Crystal record: AgCdIrH6 (F-43m)

AgCdIrH6 was built from NaMgIrH6 (F-43m; itself a constructed crystal) by replacing Mg by Cd, then replacing Na by Ag.

We optimised the atoms and lattice with plane-wave HSE06 in our DFT code, keeping the symmetry. For comparison we relaxed it with r2SCAN (our DFT code) and BLYP+D3(BJ)+SOC (our DFT code).

Computing times, on virtual CPUs of a shared AMD EPYC server
Method | k-points | One run
HSE06 (our DFT code) | 6×6×6 | 39 s on 2 CPUs
HSE06 (VASP) | 3×3×3 | not given
r2SCAN (our DFT code) | 6×6×6 | 15 s on 1 CPU
BLYP+D3(BJ)+SOC (our DFT code) | 6×6×6 | 15 s on 1 CPU
revTPSS (VASP) | 6×6×6 | not given
DSH (our DFT code) | 4×4×4 | 44 s on 1 CPU
RPA@r2SCAN (VASP) | n/a | not given
One run is the wall time to compute the 9-atom cell from scratch, at fixed geometry with those k-points, plus any analysis of its bands, orbitals and charges, which differs between methods. One run of DSH (our DFT code) leaves out the run for its permittivity. Semilocal runs correct the energies, forces and stresses of HSE06 (VASP) for a coarse k-mesh, and a single run's time leaves them out. The RPA's time for a cell covers about twenty starts of its program, on the primitive cell and several k-meshes, which count as one run.

A machine-learned potential finds that this structure, once disturbed, distorts and gains at least 42 meV per atom.

Property | HSE06 | r2SCAN | BLYP+D3(BJ)+SOC
Band gap (eV) | 3.53 | 2.81 | 2.44
Formation energy (eV/atom) | −0.046 | −0.010 | 0.117
Volume per atom (Å³) | 9.30 | 9.27 | 9.10
Harmonic-mean electron mass (m_e) | n/a | 0.605 | n/a
Harmonic-mean hole mass (m_e) | n/a | 0.99 | 1.18
Highest TO phonon at Γ (cm⁻¹) | 2135 | 2125 | 2070

In HSE06 the gap is indirect; the valence edge is mainly Ag d and H s. Local-orbital vdW-DF2 in the program SIESTA disagrees on the harmonic-mean electron mass, giving 1.359 m_e.

At 0 K, HSE06 finds it unstable, with imaginary vibration at the zone centre (down to 333i cm⁻¹). The RPA's numerical error is about 5 meV per atom in a crystal with a clear gap and 15 in one without, or at times three times that, so it doesn't resolve smaller differences. In RPA@r2SCAN (VASP), at the HSE06 geometry, this crystal's formation energy from the elements is 0.073 eV/atom.

The crystal is cubic (F-43m). Its primitive cell in extended XYZ format, in Å:
9
Lattice="0 3.4715 3.4715 3.4715 0 3.4715 3.4715 3.4715 0" pbc="T T T"
H 3.546 5.207 5.207
H 5.207 5.207 6.869
H 6.869 5.207 5.207
H 5.207 5.207 3.546
H 5.207 3.546 5.207
H 5.207 6.869 5.207
Ag 0 0 0
Cd 3.471 3.471 3.471
Ir 5.207 5.207 5.207